Relaxed point defects in MgHfO3 (R-3)

Each is one defect in a periodic cell, named by the atoms that it adds and removes. Nearby atoms may have rearranged, and its site needn't be the most stable one. Unless it was free, the lattice is the bulk crystal's, which may come from another functional.

One interstitial Cl atom (ClHf16Mg16O48, charge -1), loosely relaxed in r2SCAN:
81
Lattice="-5.3028 -9.1848 0 -10.6057 0 0 -5.3028 -3.0616 -9.4141" pbc="T T T"
Mg -15.918 -9.22 -9.132
Mg -10.662 -9.196 -9.1
Mg -7.918 -4.627 -9.099
Mg -13.297 -4.523 -9.113
O -17.815 -9.3 -8.251
O -15.057 -7.522 -8.298
O -14.852 -10.764 -8.206
O -9.557 -10.755 -8.242
O -9.806 -7.442 -8.203
O -6.854 -6.189 -8.234
O -15.138 -4.737 -8.245
O -9.769 -4.727 -8.163
O -7.144 -2.985 -8.206
O -12.435 -2.856 -8.225
O -12.392 -9.593 -8.08
O -12.18 -5.889 -8.021
Hf -13.125 -7.71 -7.673
Hf -7.953 -7.636 -7.389
Hf -10.603 -3.063 -7.376
Hf -5.32 -3.085 -7.401
Hf -18.565 -10.713 -6.777
Hf -15.818 -6.174 -6.794
Hf -13.251 -10.741 -6.667
Hf -10.61 -6.111 -6.637
O -13.99 -6.363 -6.05
O -14.032 -9.061 -5.976
O -11.627 -7.706 -6.003
O -14.298 -3.042 -5.953
O -11.391 -10.953 -5.88
O -16.74 -10.873 -5.932
O -8.716 -9.044 -5.926
O -16.946 -7.624 -5.921
O -8.741 -6.296 -5.876
O -6.032 -4.511 -5.925
O -9.059 -3.08 -5.922
O -11.338 -4.428 -5.842
Mg -13.219 -4.645 -5.152
Mg -15.893 -9.206 -5.068
Mg -10.586 -9.228 -5.04
Mg -7.949 -4.593 -5.002
Mg -13.207 -7.684 -4.578
Mg -5.287 -3.097 -4.468
Mg -7.948 -7.654 -4.407
Mg -10.587 -3.083 -4.395
O -14.651 -4.892 -3.802
O -7.402 -3.108 -3.693
O -12.184 -9.231 -3.553
O -15.077 -7.876 -3.624
O -9.829 -7.818 -3.55
O -12.362 -6.022 -3.576
O -6.903 -9.194 -3.506
O -7.105 -5.932 -3.471
O -9.567 -4.639 -3.475
O -12.493 -3.19 -3.542
O -4.465 -1.387 -3.518
O -9.829 -1.345 -3.528
Hf -5.196 -6.245 -2.868
Hf -10.583 -6.154 -2.685
Hf -7.996 -1.522 -2.703
Hf -2.647 -1.536 -2.661
Hf -15.927 -9.188 -2.054
Hf -10.622 -9.182 -2.064
Hf -13.233 -4.602 -2.14
Cl -5.554 -3.842 -2.069
Hf -7.979 -4.6 -1.943
O -6.065 -7.447 -1.287
O -14.385 -6.07 -1.273
O -8.793 -2.866 -1.262
O -8.795 -9.37 -1.207
O -14.117 -9.3 -1.213
O -11.401 -7.534 -1.212
O -9.051 -6.179 -1.228
O -11.45 -4.793 -1.244
O -3.211 -2.917 -1.183
O -11.63 -1.465 -1.192
O -6.43 -1.39 -1.152
Mg -7.953 -7.68 -0.265
Mg -13.283 -7.629 -0.338
Mg -10.629 -3.081 -0.342
O -7.018 -4.738 -0.193
Mg -5.401 -2.889 -0.031

One interstitial Cl atom (ClHf16Mg16O48, charge +1), loosely relaxed in r2SCAN:
81
Lattice="-5.3028 -9.1848 0 -10.6057 0 0 -5.3028 -3.0616 -9.4141" pbc="T T T"
Mg -15.895 -9.17 -9.108
Mg -13.245 -4.575 -9.109
Mg -7.938 -4.569 -9.096
Mg -10.593 -9.178 -9.029
O -14.832 -10.725 -8.232
O -9.514 -10.721 -8.213
O -17.794 -9.323 -8.247
O -12.467 -9.302 -8.219
O -15.051 -7.469 -8.239
O -9.798 -7.468 -8.237
O -12.194 -6.136 -8.223
O -6.895 -6.145 -8.216
O -15.127 -4.731 -8.245
O -9.811 -4.699 -8.196
O -12.439 -2.882 -8.215
O -7.118 -2.884 -8.196
Hf -7.957 -7.663 -7.411
Hf -13.23 -7.65 -7.371
Hf -10.608 -3.021 -7.403
Hf -5.251 -3.036 -7.423
Hf -13.222 -10.674 -6.772
Hf -15.871 -6.196 -6.828
Hf -10.631 -6.113 -6.779
Hf -18.547 -10.693 -6.738
O -16.95 -7.762 -6.047
O -5.959 -4.403 -6.001
O -16.736 -10.872 -5.908
O -11.411 -10.881 -5.91
O -14.008 -9.022 -5.914
O -8.769 -9.043 -5.926
O -11.671 -7.606 -5.914
O -14.077 -6.278 -5.913
O -8.812 -6.312 -5.92
O -11.319 -4.438 -5.885
O -14.29 -3.013 -5.91
O -9.076 -2.895 -5.912
Mg -8.421 -4.488 -5.145
Mg -15.878 -9.19 -5.033
Mg -10.642 -9.175 -5.019
Mg -13.245 -4.579 -5
Cl -6.508 -5.532 -4.527
Mg -8.037 -7.847 -4.425
Mg -13.242 -7.628 -4.394
Mg -10.672 -2.963 -4.394
Mg -5.259 -2.99 -4.37
O -6.866 -9.256 -3.522
O -12.188 -9.2 -3.512
O -15.112 -7.766 -3.478
O -9.858 -7.799 -3.518
O -12.403 -5.933 -3.494
O -9.507 -4.614 -3.498
O -12.453 -3.168 -3.483
O -7.188 -3.174 -3.452
O -9.768 -1.341 -3.508
O -4.463 -1.33 -3.499
O -4.153 -4.564 -3.424
O -7.198 -6.421 -3.155
Hf -10.581 -6.129 -2.658
Hf -7.944 -1.489 -2.666
Hf -2.645 -1.515 -2.642
Hf -5.136 -6.125 -2.504
Hf -15.899 -9.176 -2.035
Hf -10.596 -9.169 -2.028
Hf -13.18 -4.53 -2.019
Hf -7.972 -4.522 -1.974
O -14.066 -9.346 -1.196
O -8.758 -9.322 -1.202
O -11.358 -7.496 -1.202
O -14.238 -6.059 -1.155
O -8.998 -6.068 -1.182
O -11.359 -4.731 -1.196
O -6.115 -4.745 -1.204
O -8.725 -2.899 -1.168
O -3.391 -2.895 -1.167
O -11.659 -1.477 -1.186
O -6.348 -1.483 -1.194
O -5.962 -7.529 -1.089
Mg -13.227 -7.653 -0.294
Mg -7.925 -7.634 -0.321
Mg -10.597 -3.017 -0.328
Mg -5.279 -3.043 -0.319

One interstitial Cl atom (ClHf16Mg16O48, charge +3), loosely relaxed in r2SCAN:
81
Lattice="-5.3028 -9.1848 0 -10.6057 0 0 -5.3028 -3.0616 -9.4141" pbc="T T T"
Mg -7.952 -4.594 -9.256
Mg -15.943 -9.231 -9.067
Mg -10.55 -9.197 -9.068
Mg -13.273 -4.548 -9.063
O -12.595 -9.155 -8.312
O -14.893 -7.475 -8.305
O -12.286 -6.331 -8.303
O -14.843 -10.754 -8.233
O -9.525 -10.733 -8.233
O -17.784 -9.351 -8.235
O -9.785 -7.482 -8.234
O -15.143 -4.737 -8.235
O -12.458 -2.887 -8.235
O -6.945 -6.053 -8.133
O -9.714 -4.742 -8.131
O -7.194 -2.979 -8.144
Hf -7.939 -7.701 -7.421
Hf -10.648 -3.061 -7.42
Hf -5.275 -3.033 -7.423
Hf -13.26 -7.66 -6.99
Hf -18.561 -10.716 -6.751
Hf -13.291 -10.707 -6.772
Hf -10.597 -6.159 -6.772
Hf -15.885 -6.097 -6.771
Mg -7.96 -4.601 -6.366
O -11.425 -10.834 -6.018
O -16.923 -7.654 -6.019
O -8.791 -6.339 -5.954
O -11.426 -4.484 -6.019
O -6.035 -4.446 -5.958
O -9.04 -3.003 -5.957
O -16.721 -10.89 -5.939
O -8.728 -9.042 -5.938
O -14.323 -3.04 -5.94
O -14.042 -9.092 -5.813
O -11.624 -7.618 -5.813
O -14.108 -6.263 -5.811
Mg -15.939 -9.171 -4.999
Mg -10.605 -9.221 -4.999
Mg -13.229 -4.578 -4.998
Mg -8.009 -7.734 -4.47
Mg -5.206 -3.072 -4.473
Mg -10.646 -2.975 -4.469
Mg -13.254 -7.655 -4.117
O -7.065 -6.171 -3.597
O -9.762 -4.568 -3.591
Cl -7.952 -4.591 -3.609
O -7.037 -3.046 -3.6
O -12.216 -9.254 -3.451
O -6.89 -9.217 -3.543
O -15.158 -7.761 -3.453
O -9.833 -7.796 -3.485
O -12.395 -5.953 -3.453
O -4.243 -4.621 -3.484
O -12.487 -3.206 -3.546
O -9.786 -1.365 -3.483
O -4.487 -1.361 -3.545
Hf -2.652 -1.536 -2.731
Hf -10.579 -6.168 -2.584
Hf -5.277 -6.085 -2.585
Hf -8.004 -1.533 -2.579
Hf -15.935 -9.153 -2.041
Hf -10.62 -9.221 -2.042
Hf -13.219 -4.584 -2.041
O -8.783 -9.391 -1.221
O -14.099 -9.35 -1.194
O -11.374 -7.538 -1.194
O -14.3 -6.081 -1.194
O -6.097 -4.738 -1.151
O -3.39 -2.914 -1.22
O -11.691 -1.48 -1.222
O -6.083 -7.513 -1.132
O -9.008 -6.131 -1.148
O -11.418 -4.756 -1.134
O -8.755 -2.915 -1.147
O -6.36 -1.513 -1.133
Hf -7.953 -4.597 -0.51
Mg -7.99 -7.752 -0.35
Mg -10.667 -2.986 -0.352
Mg -5.205 -3.049 -0.353
Mg -13.258 -7.657 -0.313

One interstitial Cl atom (ClHf16Mg16O48, charge +5), loosely relaxed in r2SCAN:
81
Lattice="-5.3028 -9.1848 0 -10.6057 0 0 -5.3028 -3.0616 -9.4141" pbc="T T T"
Mg -7.956 -4.594 -9.276
Mg -15.931 -9.204 -9.013
Mg -10.58 -9.199 -9.015
Mg -13.261 -4.565 -9.016
O -9.535 -10.739 -8.253
O -17.787 -9.337 -8.253
O -12.586 -9.152 -8.278
O -14.889 -7.489 -8.275
O -12.298 -6.328 -8.278
O -12.448 -2.891 -8.254
O -14.834 -10.747 -8.248
O -9.793 -7.478 -8.249
O -6.932 -6.06 -8.159
O -15.144 -4.746 -8.249
O -9.736 -4.748 -8.16
O -7.195 -2.976 -8.159
Hf -7.955 -7.684 -7.441
Hf -5.278 -3.05 -7.44
Hf -10.631 -3.05 -7.44
Hf -13.255 -7.659 -6.919
Hf -18.56 -10.718 -6.766
Hf -13.285 -10.709 -6.773
Hf -10.601 -6.154 -6.773
Hf -15.886 -6.106 -6.773
Mg -7.952 -4.597 -6.42
O -16.72 -10.87 -5.963
O -11.442 -10.9 -5.96
O -8.743 -9.049 -5.964
O -16.971 -7.608 -5.961
O -8.791 -6.326 -5.965
O -11.36 -4.464 -5.963
O -6.036 -4.454 -5.963
O -14.308 -3.051 -5.964
O -9.035 -3.008 -5.966
O -14.046 -9.108 -5.788
O -11.605 -7.616 -5.788
O -14.118 -6.249 -5.787
Mg -15.955 -9.154 -5.019
Mg -10.61 -9.247 -5.02
Mg -13.204 -4.57 -5.02
Mg -8.049 -7.758 -4.526
Mg -5.167 -3.095 -4.525
Mg -10.646 -2.93 -4.526
Mg -13.256 -7.656 -4.091
O -7.196 -5.754 -3.693
O -9.338 -4.67 -3.691
O -7.327 -3.359 -3.689
O -12.229 -9.292 -3.462
O -6.914 -9.175 -3.545
O -9.815 -7.822 -3.485
O -15.186 -7.729 -3.461
O -12.355 -5.947 -3.464
O -4.225 -4.593 -3.485
O -12.438 -3.205 -3.544
O -9.819 -1.364 -3.486
O -4.507 -1.403 -3.546
Cl -7.955 -4.596 -3.121
Hf -2.651 -1.533 -2.754
Hf -10.601 -6.26 -2.532
Hf -5.189 -6.054 -2.532
Hf -8.073 -1.471 -2.532
Hf -10.622 -9.296 -2.061
Hf -15.995 -9.119 -2.061
Hf -13.156 -4.553 -2.061
O -8.793 -9.405 -1.243
O -14.121 -9.338 -1.216
O -11.373 -7.564 -1.22
O -6.124 -7.459 -1.179
O -14.28 -6.069 -1.218
O -8.984 -6.122 -1.159
O -11.351 -4.748 -1.179
O -6.119 -4.721 -1.161
O -8.764 -2.943 -1.161
O -3.371 -2.915 -1.244
O -6.389 -1.577 -1.179
O -11.702 -1.464 -1.244
Mg -8.009 -7.77 -0.353
Hf -7.954 -4.594 -0.391
Mg -5.177 -3.054 -0.353
Mg -10.677 -2.959 -0.354
Mg -13.256 -7.656 -0.302

One interstitial Cl atom (ClHf16Mg16O48, atomic moments summing to 0.9 μB), loosely relaxed in r2SCAN:
81
Lattice="-5.3028 -9.1848 0 -10.6057 0 0 -5.3028 -3.0616 -9.4141" pbc="T T T"
Mg -15.918 -9.213 -9.137
Mg -10.591 -9.2 -9.103
Mg -7.858 -4.593 -9.092
Mg -13.265 -4.54 -9.121
O -17.805 -9.302 -8.25
O -15.043 -7.512 -8.288
O -15.121 -4.736 -8.253
O -14.844 -10.752 -8.208
O -9.542 -10.754 -8.247
O -9.781 -7.428 -8.221
O -6.843 -6.183 -8.24
O -12.426 -2.863 -8.226
O -7.122 -2.941 -8.214
O -12.392 -9.541 -8.114
O -12.119 -5.958 -8.127
O -9.698 -4.677 -8.109
Hf -13.145 -7.675 -7.582
Hf -7.941 -7.635 -7.391
Hf -5.295 -3.081 -7.397
Hf -10.609 -3.04 -7.365
Hf -18.567 -10.704 -6.777
Hf -15.829 -6.159 -6.798
Hf -13.257 -10.751 -6.687
Hf -10.591 -6.11 -6.657
O -14.014 -9.045 -5.988
O -11.628 -7.681 -5.988
O -13.994 -6.33 -6.029
O -16.739 -10.87 -5.925
O -11.4 -10.934 -5.902
O -8.717 -9.04 -5.928
O -16.938 -7.62 -5.927
O -8.736 -6.295 -5.882
O -6.035 -4.501 -5.94
O -11.356 -4.437 -5.864
O -14.299 -3.031 -5.949
O -9.055 -3.047 -5.897
Mg -15.888 -9.2 -5.073
Mg -13.242 -4.622 -5.105
Mg -7.931 -4.589 -5.052
Mg -10.592 -9.228 -5.05
Mg -13.21 -7.696 -4.555
Mg -7.958 -7.661 -4.418
Mg -10.604 -3.072 -4.398
Mg -5.304 -3.098 -4.445
O -14.738 -4.763 -3.722
O -7.359 -3.147 -3.69
O -12.187 -9.243 -3.559
O -15.075 -7.875 -3.63
O -9.852 -7.813 -3.567
O -12.443 -6 -3.568
O -6.9 -9.203 -3.511
O -7.115 -5.949 -3.489
O -9.598 -4.659 -3.494
O -12.49 -3.191 -3.519
O -9.808 -1.358 -3.519
O -4.481 -1.403 -3.509
Hf -5.208 -6.254 -2.869
Hf -10.66 -6.177 -2.705
Hf -7.967 -1.544 -2.703
Hf -2.653 -1.528 -2.67
Hf -15.911 -9.205 -2.058
Hf -10.613 -9.176 -2.078
Hf -8.084 -4.653 -2.054
Hf -13.259 -4.575 -2.1
Cl -5.705 -3.959 -1.839
O -6.056 -7.451 -1.302
O -9.095 -6.207 -1.258
O -14.377 -6.083 -1.276
O -8.749 -2.918 -1.255
O -8.79 -9.366 -1.213
O -14.102 -9.333 -1.217
O -11.425 -7.532 -1.236
O -11.456 -4.783 -1.247
O -3.29 -2.895 -1.163
O -11.635 -1.48 -1.199
O -6.396 -1.385 -1.159
Mg -7.953 -7.686 -0.297
Mg -13.277 -7.65 -0.341
Mg -10.609 -3.08 -0.339
O -7.105 -4.977 -0.162
Mg -5.176 -2.733 -0.061

One interstitial Cl atom (ClHf16Mg16O48, charge +2, atomic moments summing to 0.9 μB), loosely relaxed in r2SCAN:
81
Lattice="-5.3028 -9.1848 0 -10.6057 0 0 -5.3028 -3.0616 -9.4141" pbc="T T T"
Mg -10.612 -9.219 -9.129
Mg -13.272 -4.618 -9.126
Mg -7.944 -4.609 -9.104
Mg -15.918 -9.186 -9.032
O -14.824 -10.727 -8.251
O -9.777 -7.511 -8.274
O -12.221 -6.199 -8.26
O -9.527 -10.754 -8.219
O -17.781 -9.378 -8.213
O -12.48 -9.333 -8.233
O -15.103 -7.503 -8.225
O -6.907 -6.163 -8.199
O -15.137 -4.757 -8.238
O -9.844 -4.732 -8.235
O -12.425 -2.947 -8.178
O -7.118 -2.919 -8.2
Hf -13.299 -7.695 -7.382
Hf -7.935 -7.722 -7.426
Hf -5.265 -3.081 -7.409
Hf -10.55 -3.024 -7.432
Hf -10.673 -6.204 -6.93
Hf -13.217 -10.69 -6.781
Hf -15.903 -6.151 -6.776
Hf -18.556 -10.731 -6.728
O -8.807 -6.371 -6.009
O -11.463 -4.449 -5.996
O -16.704 -10.865 -5.928
O -11.429 -10.929 -5.891
O -8.726 -9.061 -5.912
O -14.024 -9.05 -5.922
O -16.995 -7.625 -5.916
O -11.663 -7.635 -5.941
O -14.074 -6.32 -5.923
O -5.929 -4.454 -5.91
O -14.296 -3.042 -5.907
O -9.013 -2.99 -5.932
Mg -7.645 -4.281 -5.151
Mg -10.611 -9.192 -5.006
Mg -15.893 -9.142 -5.026
Mg -13.321 -4.633 -4.993
Cl -9.592 -5.325 -4.57
Mg -13.259 -7.676 -4.401
Mg -7.935 -7.739 -4.378
Mg -5.208 -3.04 -4.398
Mg -10.741 -2.824 -4.394
O -6.884 -9.25 -3.512
O -12.199 -9.241 -3.505
O -15.156 -7.79 -3.527
O -12.453 -5.984 -3.482
O -7.186 -5.938 -3.497
O -4.267 -4.634 -3.5
O -12.541 -3.209 -3.527
O -7.225 -3.232 -3.51
O -4.477 -1.389 -3.492
O -9.78 -1.31 -3.522
O -9.84 -7.867 -3.433
O -9.955 -4.344 -3.176
Hf -5.315 -6.147 -2.685
Hf -7.975 -1.535 -2.668
Hf -2.645 -1.543 -2.645
Hf -10.73 -6.281 -2.481
Hf -10.599 -9.282 -2.029
Hf -15.911 -9.186 -2.031
Hf -13.293 -4.601 -2.032
Hf -7.921 -4.594 -1.973
O -14.082 -9.371 -1.199
O -8.775 -9.388 -1.179
O -6.096 -7.524 -1.217
O -14.356 -6.115 -1.218
O -9.033 -6.094 -1.21
O -6.133 -4.769 -1.186
O -8.742 -2.937 -1.199
O -3.423 -2.932 -1.195
O -6.385 -1.566 -1.21
O -11.659 -1.522 -1.212
O -11.41 -7.615 -1.143
O -11.528 -4.851 -1.09
Mg -5.285 -3.081 -0.385
Mg -13.296 -7.68 -0.294
Mg -7.965 -7.675 -0.335
Mg -10.628 -3.089 -0.326

One interstitial Cl atom (ClHf16Mg16O48, charge +4, atomic moments summing to 0.9 μB), loosely relaxed in r2SCAN:
81
Lattice="-5.3028 -9.1848 0 -10.6057 0 0 -5.3028 -3.0616 -9.4141" pbc="T T T"
Mg -7.954 -4.595 -9.294
Mg -15.931 -9.219 -9.034
Mg -10.573 -9.193 -9.034
Mg -13.275 -4.553 -9.042
O -12.59 -9.165 -8.294
O -14.9 -7.482 -8.293
O -12.286 -6.322 -8.294
O -14.839 -10.754 -8.232
O -9.53 -10.733 -8.242
O -17.784 -9.345 -8.242
O -9.785 -7.477 -8.237
O -15.147 -4.738 -8.233
O -12.456 -2.89 -8.239
O -6.947 -6.042 -8.14
O -9.7 -4.74 -8.13
O -7.206 -3.006 -8.133
Hf -7.942 -7.69 -7.428
Hf -10.643 -3.057 -7.423
Hf -5.279 -3.034 -7.424
Hf -13.257 -7.657 -6.979
Hf -18.562 -10.717 -6.755
Hf -13.293 -10.714 -6.759
Hf -10.591 -6.158 -6.763
Hf -15.886 -6.097 -6.763
Mg -7.957 -4.592 -6.525
O -11.428 -10.849 -6.003
O -8.734 -9.039 -5.952
O -16.944 -7.634 -5.989
O -8.777 -6.317 -5.961
O -11.401 -4.476 -5.994
O -6.054 -4.453 -5.957
O -9.032 -3.019 -5.952
O -16.72 -10.886 -5.947
O -14.322 -3.046 -5.949
O -14.043 -9.091 -5.802
O -11.621 -7.618 -5.805
O -14.107 -6.26 -5.803
Mg -15.949 -9.167 -5.01
Mg -10.607 -9.23 -5.009
Mg -13.22 -4.574 -5.013
Mg -8.032 -7.733 -4.503
Mg -5.202 -3.087 -4.496
Mg -10.628 -2.974 -4.497
Mg -13.261 -7.656 -4.115
O -9.605 -4.658 -3.661
O -7.164 -6.011 -3.615
O -7.058 -3.1 -3.6
O -4.495 -1.382 -3.552
O -12.222 -9.265 -3.452
O -6.902 -9.187 -3.55
O -9.827 -7.811 -3.483
O -15.181 -7.74 -3.456
O -12.373 -5.955 -3.458
O -4.232 -4.617 -3.487
O -12.456 -3.209 -3.548
O -9.798 -1.368 -3.485
Cl -7.963 -4.6 -3.389
Hf -2.648 -1.531 -2.756
Hf -8.033 -1.502 -2.556
Hf -10.6 -6.231 -2.542
Hf -5.226 -6.065 -2.544
Hf -13.184 -4.567 -2.055
Hf -10.616 -9.27 -2.05
Hf -15.963 -9.137 -2.049
O -8.781 -9.395 -1.238
O -14.112 -9.341 -1.204
O -11.371 -7.561 -1.201
O -6.107 -7.49 -1.153
O -14.292 -6.075 -1.21
O -11.386 -4.749 -1.154
O -3.386 -2.914 -1.242
O -11.696 -1.477 -1.241
O -9.006 -6.128 -1.143
O -6.106 -4.739 -1.144
O -8.764 -2.919 -1.149
O -6.371 -1.541 -1.143
Hf -7.959 -4.591 -0.458
Mg -8.004 -7.758 -0.343
Mg -13.258 -7.66 -0.306
Mg -5.193 -3.057 -0.347
Mg -10.671 -2.97 -0.342
